Relaxed crystal structures

Cu2SeS (P-4m2), relaxed in r2SCAN:
{"group": "P-4m2", "cell": {"a": 3.74, "c": 5.322}, "sites": [["Cu", "2g", 0, 0.5, 0.2288], ["S", "1a", 0, 0, 0], ["Se", "1c", 0.5, 0.5, 0.5]]}

KCu6Se2 (P4/mmm), relaxed in r2SCAN:
{"group": "P4/mmm", "cell": {"a": 3.931, "c": 9.811}, "sites": [["K", "1a", 0, 0, 0], ["Se", "2h", 0.5, 0.5, 0.1962], ["Cu", "4i", 0, 0.5, 0.3442], ["Cu", "1b", 0, 0, 0.5], ["Cu", "1d", 0.5, 0.5, 0.5]]}

Cu6BeSe2 (P-4m2), relaxed in PBEsol:
{"group": "P-4m2", "cell": {"a": 3.627, "c": 9.519}, "sites": [["Be", "1a", 0, 0, 0], ["Se", "2g", 0, 0.5, 0.1336], ["Cu", "2e", 0, 0, 0.3211], ["Cu", "2f", 0.5, 0.5, 0.3093], ["Cu", "2g", 0, 0.5, 0.4995]]}

CuBeSe2 (P-4m2), relaxed in r2SCAN:
{"group": "P-4m2", "cell": {"a": 3.631, "c": 5.637}, "sites": [["Be", "1a", 0, 0, 0], ["Cu", "1c", 0.5, 0.5, 0.5], ["Se", "2g", 0, 0.5, 0.2288]]}

CuAl3Se (P-3m1), relaxed in r2SCAN:
{"group": "P-3m1", "cell": {"a": 3.988, "c": 13.976}, "sites": [["Al", "2d", "1/3", "2/3", 0.0547], ["Cu", "2d", "1/3", "2/3", 0.8758], ["Al", "2c", 0, 0, 0.1641], ["Al", "2d", "1/3", "2/3", 0.6987], ["Se", "2d", "1/3", "2/3", 0.3799]]}

Cu2Al3Se (R-3m), relaxed in r2SCAN:
{"group": "R-3m", "cell": {"a": 4.037, "c": 43.632}, "sites": [["Al", "6c", 0, 0, 0.3489], ["Cu", "6c", 0, 0, 0.7087], ["Al", "6c", 0, 0, 0.0601], ["Cu", "6c", 0, 0, 0.4039], ["Al", "6c", 0, 0, 0.77], ["Se", "6c", 0, 0, 0.1308]]}

CuAl3Se (R-3m), relaxed in r2SCAN:
{"group": "R-3m", "cell": {"a": 4.064, "c": 40.798}, "sites": [["Al", "6c", 0, 0, 0.353], ["Cu", "6c", 0, 0, 0.7079], ["Al", "6c", 0, 0, 0.0546], ["Al", "6c", 0, 0, 0.7653], ["Se", "6c", 0, 0, 0.1249]]}

CuAl3Se (R-3m), relaxed in PBEsol:
{"group": "R-3m", "cell": {"a": 4.063, "c": 39.795}, "sites": [["Al", "6c", 0, 0, 0.3535], ["Cu", "6c", 0, 0, 0.7088], ["Al", "6c", 0, 0, 0.0566], ["Al", "6c", 0, 0, 0.7679], ["Se", "6c", 0, 0, 0.1278]]}

CuNiSe2 (P-3m1), relaxed in r2SCAN:
{"group": "P-3m1", "cell": {"a": 3.735, "c": 5.437}, "sites": [["Ni", "1a", 0, 0, 0], ["Cu", "1b", 0, 0, 0.5], ["Se", "2d", "1/3", "2/3", 0.2378]]}
